Relaxed structures: Pnma PtGe(101) on Im-3m W(110)

2 cells of PtGe(101) on 9 of W(110), with [010] along [1-12]; the film is strained by +4.2% and −2.1% in the plane and −1.3% along its normal. The learned potential PET-MAD placed the film on the substrate, for up to three pairs of terminations. DFT then relaxed up to 6 Å on each side of the interface, with the rest of the substrate held and the rest of the film rigid, and the same atoms of each slab alone.

The interface (24 Ge, 24 Pt and 54 W atoms), relaxed in r2SCAN+rVV10:
102
Lattice="0 7.7376 0 -8.2069 0 0 0 0 38.4" pbc="T T F"
W -7.294 1.292 7.155
W -4.559 1.292 7.155
W -1.823 1.292 7.155
W -8.206 3.872 7.155
W -5.47 3.872 7.155
W -2.735 3.872 7.155
W -6.382 6.451 7.155
W -3.647 6.451 7.155
W -0.911 6.451 7.155
W -8.206 0.001 9.306
W -5.47 0.001 9.306
W -2.734 0.001 9.306
W -6.382 2.58 9.306
W -3.646 2.58 9.306
W -0.911 2.58 9.306
W -7.294 5.16 9.306
W -4.558 5.16 9.306
W -1.823 5.16 9.306
W -7.295 1.29 11.534
W -4.559 1.29 11.534
W -1.824 1.29 11.534
W -5.471 3.869 11.534
W -2.736 3.869 11.534
W 0 3.869 11.534
W -6.383 6.448 11.534
W -3.647 6.448 11.534
W -0.912 6.448 11.534
W -6.389 2.572 13.766
W -3.655 2.572 13.76
W -0.92 2.569 13.758
W -1.827 5.149 13.77
W -7.3 5.153 13.766
W -4.563 5.151 13.77
W -5.476 7.727 13.765
W -2.746 7.727 13.765
W -0.006 7.731 13.77
W -7.305 1.268 16.007
W -4.58 1.277 15.989
W -1.848 1.269 15.989
W -5.485 3.857 16.015
W -2.762 3.852 15.999
W -0.002 3.854 15.979
W -6.39 6.428 15.994
W -3.64 6.424 16.02
W -0.94 6.438 16.012
W -0.947 2.557 18.105
W -2.739 0.047 18.239
W -3.696 2.548 18.188
W -7.33 5.141 18.152
W -1.851 5.068 18.215
W -5.459 7.687 18.153
W -6.396 2.543 18.269
W -4.588 5.151 18.287
W -8.187 7.729 18.252
Pt -6.533 0.649 20.527
Pt -2.382 2.441 20.456
Ge -8.092 2.56 20.483
Pt -6.334 4.365 20.533
Ge -8.069 6.283 20.467
Pt -2.371 6.283 20.48
Ge -4.881 6.462 20.623
Ge -4.805 2.41 21.009
Ge -2.611 0.508 22.006
Ge -2.651 4.351 22.034
Ge -7.539 0.475 22.836
Ge -7.482 4.319 22.812
Pt -5.029 0.397 22.887
Pt -0.974 2.417 22.94
Pt -0.953 6.25 22.903
Pt -4.99 4.226 22.973
Pt -2.743 0.425 24.516
Pt -6.88 6.246 24.527
Ge -4.406 6.231 24.542
Ge -4.415 2.326 24.562
Pt -6.899 2.367 24.556
Pt -2.743 4.29 24.574
Ge -1.155 2.351 25.384
Ge -1.155 6.22 25.384
Ge -7.094 0.441 26.151
Ge -7.094 4.31 26.151
Ge -3.823 0.428 26.971
Pt -1.348 0.422 27.009
Pt -5.466 2.364 26.998
Ge -3.823 4.297 26.971
Pt -1.348 4.291 27.009
Pt -5.466 6.233 26.998
Pt -7.208 0.421 28.598
Pt -3.11 2.366 28.612
Pt -7.208 4.29 28.598
Pt -3.11 6.235 28.612
Ge -0.588 2.356 28.719
Ge -0.588 6.225 28.719
Ge -5.484 2.358 29.533
Ge -5.484 6.227 29.533
Ge -3.175 0.424 30.506
Ge -3.175 4.293 30.506
Pt -5.627 0.423 30.967
Pt -1.466 2.354 30.963
Pt -5.627 4.292 30.967
Pt -1.466 6.222 30.963
Ge -8.111 0.42 31.252
Ge -8.111 4.289 31.252

The strained slab of Pnma PtGe(101) alone (24 Ge and 24 Pt atoms), relaxed in r2SCAN+rVV10:
48
Lattice="0 7.7376 0 -8.2069 0 0 0 0 24" pbc="T T F"
Ge -0.203 2.127 6.493
Ge -0.203 5.996 6.493
Pt -6.897 0.188 6.743
Pt -6.897 4.057 6.743
Pt -2.662 2.146 6.86
Pt -2.663 6.015 6.86
Ge -5.136 2.151 7.373
Ge -5.136 6.02 7.373
Ge -2.919 0.212 8.232
Ge -2.919 4.081 8.232
Ge -7.762 0.215 9.003
Ge -7.762 4.084 9.003
Pt -5.311 0.232 9.216
Pt -1.094 2.147 9.191
Pt -5.311 4.101 9.216
Pt -1.094 6.016 9.191
Pt -2.839 0.213 10.748
Pt -2.839 4.082 10.748
Pt -6.993 2.171 10.797
Ge -4.51 2.154 10.798
Pt -6.993 6.04 10.797
Ge -4.51 6.022 10.798
Ge -1.268 2.144 11.617
Ge -1.268 6.013 11.617
Ge -7.207 0.234 12.383
Ge -7.207 4.103 12.383
Ge -3.936 0.221 13.203
Pt -1.461 0.215 13.241
Pt -5.579 2.157 13.23
Ge -3.936 4.09 13.203
Pt -1.461 4.083 13.241
Pt -5.579 6.026 13.23
Pt -7.321 0.214 14.83
Pt -3.223 2.159 14.845
Pt -7.321 4.083 14.83
Pt -3.223 6.028 14.845
Ge -0.7 2.149 14.951
Ge -0.7 6.018 14.951
Ge -5.597 2.151 15.765
Ge -5.597 6.019 15.765
Ge -3.288 0.217 16.739
Ge -3.288 4.086 16.739
Pt -5.74 0.216 17.199
Pt -1.579 2.146 17.196
Pt -5.74 4.084 17.199
Pt -1.579 6.015 17.196
Ge -0.017 0.213 17.484
Ge -0.017 4.082 17.484

The interface (24 Ge, 24 Pt and 54 W atoms), relaxed in r2SCAN+rVV10:
102
Lattice="0 7.7376 0 -8.2069 0 0 0 0 38.4" pbc="T T F"
W -7.294 1.292 7.02
W -4.559 1.292 7.02
W -1.823 1.292 7.02
W -8.206 3.872 7.02
W -5.47 3.872 7.02
W -2.735 3.872 7.02
W -6.382 6.451 7.02
W -3.647 6.451 7.02
W -0.911 6.451 7.02
W -8.206 0.001 9.171
W -5.47 0.001 9.171
W -2.734 0.001 9.171
W -6.382 2.58 9.171
W -3.646 2.58 9.171
W -0.911 2.58 9.171
W -7.294 5.16 9.171
W -4.558 5.16 9.171
W -1.823 5.16 9.171
W -7.295 1.29 11.399
W -4.559 1.29 11.399
W -1.824 1.29 11.399
W -5.471 3.869 11.399
W -2.736 3.869 11.399
W 0 3.869 11.399
W -6.383 6.448 11.399
W -3.647 6.448 11.399
W -0.912 6.448 11.399
W -8.202 0.001 13.633
W -5.472 0.001 13.63
W -6.383 2.577 13.63
W -3.65 2.574 13.627
W -0.913 2.579 13.633
W -7.294 5.16 13.626
W -4.563 5.161 13.633
W -1.82 5.162 13.622
W -2.735 7.736 13.634
W -2.745 3.871 15.834
W -7.306 1.296 15.891
W -4.575 1.287 15.864
W -1.814 1.282 15.873
W -8.198 3.861 15.853
W -5.479 3.874 15.868
W -6.381 6.448 15.873
W -3.641 6.448 15.872
W -0.888 6.454 15.864
W -3.632 2.592 17.966
W -1.762 5.15 17.971
W -5.493 0.014 18.052
W -6.418 2.57 18.125
W -0.921 2.594 18.079
W -7.273 5.174 18.073
W -4.565 5.174 18.125
W -2.766 7.707 18.1
W -0.025 7.724 18.149
Ge -2.8 1.599 20.196
Ge -2.898 5.269 20.233
Ge -6.001 1.385 20.399
Pt -4.614 3.443 20.354
Pt -0.409 5.643 20.358
Pt -0.205 1.788 20.47
Ge -6.146 5.518 20.525
Pt -4.3 7.242 20.481
Ge -0.462 7.531 22.115
Ge -0.413 3.753 22.159
Pt -6.226 7.642 22.441
Pt -2.026 1.78 22.547
Pt -6.186 3.814 22.531
Pt -2.103 5.65 22.564
Ge -3.695 3.676 22.951
Ge -3.719 7.589 23.075
Ge -5.983 1.812 24.029
Ge -5.968 5.712 24.043
Pt -3.544 1.763 24.828
Ge -0.98 1.787 24.797
Ge -1.01 5.666 24.808
Pt -7.561 3.742 24.908
Pt -3.566 5.642 24.858
Pt -7.534 7.582 24.91
Pt -1.631 3.728 26.446
Pt -1.631 7.597 26.446
Pt -5.768 1.795 26.536
Pt -5.768 5.664 26.536
Ge -4.13 3.723 26.568
Ge -4.13 7.592 26.568
Ge -7.403 3.723 27.364
Ge -7.403 7.592 27.364
Ge -1.465 1.795 28.167
Ge -1.465 5.664 28.167
Pt -3.024 3.733 28.883
Pt -3.024 7.602 28.883
Pt -7.27 1.788 28.984
Ge -4.745 1.795 29.014
Pt -7.27 5.657 28.984
Ge -4.745 5.663 29.014
Pt -5.411 3.726 30.423
Pt -5.411 7.595 30.423
Pt -1.392 1.79 30.648
Pt -1.392 5.659 30.648
Ge -7.874 3.723 30.798
Ge -7.874 7.591 30.798
Ge -2.994 3.719 31.398
Ge -2.994 7.588 31.398

The strained slab of Pnma PtGe(101) alone (24 Ge and 24 Pt atoms), relaxed in r2SCAN+rVV10:
48
Lattice="0 7.7376 0 -8.2069 0 0 0 0 25.6" pbc="T T F"
Ge -2.069 1.8 7.132
Ge -2.069 5.668 7.132
Ge -5.398 1.8 7.667
Ge -5.398 5.669 7.667
Pt -3.696 3.735 7.862
Pt -3.696 7.603 7.862
Pt -7.851 1.8 8.061
Pt -7.851 5.669 8.061
Ge -0.365 3.735 9.425
Ge -0.365 7.604 9.425
Pt -6.072 3.734 9.488
Pt -6.072 7.603 9.488
Pt -2.045 1.8 9.666
Pt -2.045 5.669 9.666
Ge -3.658 3.735 10.326
Ge -3.658 7.603 10.326
Ge -5.88 1.801 11.118
Ge -5.88 5.67 11.118
Ge -0.945 1.803 11.929
Ge -0.945 5.672 11.929
Pt -3.464 1.799 12.049
Pt -7.5 3.739 11.997
Pt -3.463 5.668 12.049
Pt -7.499 7.607 11.997
Pt -1.641 3.739 13.564
Pt -1.641 7.607 13.564
Pt -5.778 1.805 13.654
Ge -4.139 3.733 13.687
Pt -5.778 5.674 13.654
Ge -4.139 7.602 13.687
Ge -7.413 3.734 14.483
Ge -7.413 7.602 14.483
Ge -1.474 1.806 15.286
Ge -1.474 5.674 15.286
Pt -3.033 3.744 16.001
Pt -3.033 7.612 16.001
Pt -7.28 1.798 16.102
Ge -4.754 1.805 16.132
Pt -7.28 5.667 16.102
Ge -4.754 5.674 16.132
Pt -5.421 3.736 17.542
Pt -5.421 7.605 17.542
Pt -1.402 1.8 17.767
Pt -1.402 5.669 17.767
Ge -7.883 3.733 17.916
Ge -7.883 7.602 17.916
Ge -3.003 3.73 18.516
Ge -3.003 7.598 18.516
